Relaxed surfaces of KBiO3 (R-3c)

Miller indices refer to the conventional cell with roughly a = 5.9 Å, c = 14.6 Å. A slab's termination, or an adsorbate's site, needn't be the most stable one. Unless it was free, the lattice is the bulk crystal's, which may come from another functional.

A (01-12) slab (12 Bi, 12 K and 36 O atoms), relaxed in r2SCAN with the first 28 atoms held:
60
Lattice="8.3548 0 0 0.0754 8.3545 0 0 0 28.0912" pbc="T T F"
O 0.141 2.163 11.957
O 6.228 4.056 11.957
O 4.356 6.34 11.957
O 2.089 8.233 11.957
Bi 4.102 0.076 12.153
Bi 8.279 0.076 12.153
Bi 4.14 4.253 12.153
Bi 8.317 4.253 12.153
O 6.191 0.273 12.348
O 3.924 2.166 12.348
O 2.051 4.451 12.348
O 8.139 6.344 12.348
O 0.103 0.291 14.241
K 2.013 2.184 14.241
K 6.191 2.184 14.241
O 8.101 4.077 14.241
O 4.318 4.468 14.241
K 2.051 6.361 14.241
K 6.228 6.361 14.241
O 3.961 8.254 14.241
O 4.281 2.201 16.134
O 2.013 4.094 16.134
O 0.141 6.378 16.134
O 6.228 8.271 16.134
Bi 4.064 0.114 16.33
Bi 8.242 0.114 16.33
Bi 4.102 4.291 16.33
Bi 8.279 4.291 16.33
O 4.257 2.055 7.712
O 6.197 8.06 7.733
O 3.817 6.337 7.89
Bi 4.107 0.024 8.018
Bi 8.254 0.12 7.964
O 2.055 0.19 7.96
Bi 4.259 4.225 7.955
Bi 8.281 4.174 7.996
O 8.133 2.164 8.197
O 6.29 4.518 8.152
O 3.933 4.103 10.022
O 0.233 4.49 10.006
O 8.235 8.2 10.032
O 4.258 0.198 10.081
K 2.08 2.062 10.103
K 6.18 2.11 10.112
K 2.169 6.367 10.136
K 6.246 6.357 10.138
O 1.983 0.298 16.404
O 8.045 2.214 16.414
O 6.13 4.457 16.709
O 3.907 6.318 16.659
O 8.205 0.084 18.35
O 4.118 0.217 18.346
K 6.217 2.115 18.442
O 0.062 4.381 18.353
K 1.904 6.512 18.449
K 6.348 6.573 18.445
K 1.785 2.085 18.456
O 3.8 3.92 18.697
O 4.424 4.797 19.545
O 5.512 4.337 20.075

A (01-12) slab (12 Bi, 12 K and 36 O atoms), relaxed in r2SCAN with the first 28 atoms held:
60
Lattice="8.3548 0 0 0.0754 8.3545 0 0 0 28.0912" pbc="T T F"
O 0.141 2.163 11.957
O 6.228 4.056 11.957
O 4.356 6.34 11.957
O 2.089 8.233 11.957
Bi 4.102 0.076 12.153
Bi 8.279 0.076 12.153
Bi 4.14 4.253 12.153
Bi 8.317 4.253 12.153
O 6.191 0.273 12.348
O 3.924 2.166 12.348
O 2.051 4.451 12.348
O 8.139 6.344 12.348
O 0.103 0.291 14.241
K 2.013 2.184 14.241
K 6.191 2.184 14.241
O 8.101 4.077 14.241
O 4.318 4.468 14.241
K 2.051 6.361 14.241
K 6.228 6.361 14.241
O 3.961 8.254 14.241
O 4.281 2.201 16.134
O 2.013 4.094 16.134
O 0.141 6.378 16.134
O 6.228 8.271 16.134
Bi 4.064 0.114 16.33
Bi 8.242 0.114 16.33
Bi 4.102 4.291 16.33
Bi 8.279 4.291 16.33
O 4.175 2.058 7.689
O 6.195 8.108 7.702
O 2.04 0.106 7.945
O 3.861 6.326 7.888
Bi 4.1 0.022 8.014
Bi 8.249 0.126 7.967
Bi 4.259 4.218 7.958
Bi 8.291 4.182 7.995
O 8.188 2.17 8.208
O 6.292 4.478 8.155
O 3.929 4.097 10.015
O 0.235 4.502 10
O 8.224 8.195 10.025
O 4.262 0.202 10.07
K 2.08 2.059 10.106
K 6.191 2.111 10.119
K 6.244 6.35 10.138
K 2.171 6.365 10.138
O 1.983 0.303 16.4
O 8.041 2.212 16.409
O 3.901 6.324 16.639
O 6.132 4.466 16.692
O 8.207 0.083 18.349
O 4.119 0.213 18.347
O 0.059 4.372 18.349
K 1.908 6.501 18.447
K 1.789 2.091 18.458
K 6.214 2.135 18.452
K 6.347 6.565 18.451
O 3.78 3.939 18.679
O 4.378 4.816 19.555
O 5.474 4.365 20.082

A (01-12) slab (6 Bi, 6 K and 18 O atoms), relaxed in r2SCAN with the first 10 atoms held:
30
Lattice="5.8811 0 0 0 5.9343 0 0 0 26.1982" pbc="T T F"
O 1.503 1.345 11.957
O 4.444 1.622 11.957
Bi 5.774 0 12.153
Bi 2.833 2.967 12.153
O 1.223 4.312 12.348
O 4.164 4.59 12.348
K 2.807 0 14.241
O 5.747 0.278 14.241
O 2.807 2.689 14.241
K 5.747 2.967 14.241
O 4.54 4.248 7.704
O 1.6 4.654 7.704
O 4.181 1.326 7.931
O 1.241 1.641 7.931
Bi 2.868 2.988 7.994
Bi 5.809 5.913 7.994
K 2.868 0.016 10.045
K 5.808 2.951 10.045
O 2.845 3.182 10.042
O 5.786 5.72 10.042
O 4.424 4.281 16.138
O 1.484 4.62 16.138
Bi 2.783 2.979 16.344
Bi 5.723 5.922 16.344
O 4.075 1.305 16.437
O 1.134 1.662 16.437
K 2.735 -0.001 18.43
K 5.676 2.968 18.43
O 2.785 3.071 18.366
O 5.725 5.831 18.366

A (01-12) slab (12 Bi, 12 K and 36 O atoms), relaxed in r2SCAN:
60
Lattice="5.8811 0 0 0 11.8687 0 0 0 28.0912" pbc="T T F"
K 5.813 9.024 7.693
K 2.886 11.831 7.742
O 2.79 9.164 7.775
O 5.772 11.684 7.831
O 4.425 1.759 9.613
O 1.469 7.157 9.585
O 4.548 7.581 9.63
O 3.981 4.741 9.673
Bi 2.804 8.906 9.748
Bi 5.755 0.023 9.817
O 1.621 1.333 9.751
O 1.063 4.167 9.765
Bi 5.744 5.908 9.913
Bi 2.825 2.998 9.995
O 1.227 10.279 10.116
O 4.159 10.522 10.075
O 2.827 8.565 11.827
K 2.801 0.036 11.949
O 5.696 0.331 11.922
K 2.78 5.913 11.935
O 5.669 5.88 11.946
K 5.703 8.892 11.88
O 2.86 2.972 12.036
K 5.763 2.982 12.027
Bi 2.768 8.88 13.927
O 4.39 10.215 13.881
O 1.465 10.531 13.854
Bi 5.72 0 14.046
O 1.507 4.659 14
Bi 5.72 5.934 14.046
O 1.09 7.606 13.984
O 4.47 4.262 14.107
O 4.053 7.21 14.092
O 4.095 1.337 14.237
O 1.17 1.654 14.21
Bi 2.792 2.989 14.165
O 5.772 5.988 16.145
O 2.7 8.897 16.055
K 5.678 8.887 16.064
K 2.758 11.833 16.143
K 5.738 2.977 16.211
K 2.78 5.955 16.156
O 5.745 11.538 16.169
O 2.733 3.304 16.264
O 1.401 1.347 18.016
O 4.333 1.59 17.975
Bi 2.735 8.87 18.097
Bi 5.697 5.961 18.179
Bi 2.756 2.963 18.343
O 4.497 7.701 18.326
O 3.939 10.536 18.34
Bi 5.686 11.846 18.274
O 1.579 7.127 18.418
O 1.012 4.288 18.461
O 4.091 4.711 18.506
O 1.135 10.109 18.478
K 2.674 0.038 20.349
O 5.669 0.184 20.26
O 2.77 2.704 20.316
K 5.628 2.845 20.398
